Relaxed point defects in Fe3Al2Si3 (P-1)

Each is one defect in a periodic cell, named by the atoms that it adds and removes. Nearby atoms may have rearranged, and its site needn't be the most stable one. Unless it was free, the lattice is the bulk crystal's, which may come from another functional.

One interstitial N atom (Al16Fe24NSi24), relaxed in r2SCAN with the lattice free:
65
Lattice="5.8804 4.2645 6.8029 -2.6206 -8.496 -13.6624 -6.3104 -0.4101 -20.519" pbc="T T T"
Al -5.446 -6.773 -27.028
Si -4.144 -4.748 -26.605
Fe -6.462 -4.958 -25.76
Fe -4.036 -3.647 -24.533
Si -5.223 -5.816 -24.158
Si -2.942 -5.461 -23.747
Si -3.001 -2.273 -22.901
Al -5.199 -3.881 -22.382
Si -4.002 -6.507 -21.308
Al -2.709 -4.48 -20.872
Fe -1.861 -2.263 -20.912
Al -4.131 -2.535 -20.171
Fe -4.988 -4.75 -20.128
Si -2.829 -0.485 -19.76
Fe -3.961 -6.868 -18.919
Fe -5.174 -0.751 -18.932
Al -1.639 -3.134 -18.674
Si -3.852 -4.723 -18.138
Fe -1.566 -5.586 -17.714
Fe -2.736 0.553 -17.673
Si -3.908 -1.585 -17.321
Si -1.622 -1.203 -16.897
Fe -2.782 -3.358 -16.514
Si -0.498 -4.226 -16.088
Si -1.681 1.95 -16.084
Al -2.708 -5.813 -15.566
Al -3.875 0.361 -15.519
Fe -0.376 -2.048 -15.306
Si -2.752 -2.227 -14.476
Fe 0.723 -4.133 -14.187
Fe -0.537 1.97 -14.104
Al -1.391 -0.24 -14.04
Al -1.651 -4.325 -13.512
Fe -2.55 -6.731 -13.353
Fe -3.685 -0.494 -13.289
Si -0.284 -2.419 -12.932
N -1.07 -5.77 -12.513
Fe -2.649 -2.626 -12.089
Al 0.66 -5.118 -11.921
Al -0.333 1.113 -11.858
Si -2.536 -0.469 -11.315
Si -1.31 -6.778 -11.129
Fe -0.244 -1.34 -10.867
Si -1.42 -3.509 -10.454
Si 0.869 -3.17 -10.1
Fe -1.47 0.906 -9.724
Fe -0.255 -5.28 -9.577
Si 0.811 0.037 -9.257
Al -1.351 -1.538 -8.707
Fe 2.11 -3.987 -8.466
Fe 0.925 2.195 -8.469
Si -0.223 -4.182 -7.591
Fe 1.94 0.073 -7.27
Al 1.087 -2.145 -7.244
Fe -1.179 -2.423 -6.447
Al -0.344 -0.216 -6.441
Si 0.993 1.831 -6.102
Al 2.137 -0.794 -5.029
Si -0.053 -2.39 -4.461
Si -0.107 0.741 -3.655
Si 2.18 1.135 -3.242
Fe 1.03 -1.025 -2.855
Fe 3.417 0.283 -1.613
Si 1.089 0.041 -0.794
Al 2.407 2.127 -0.471
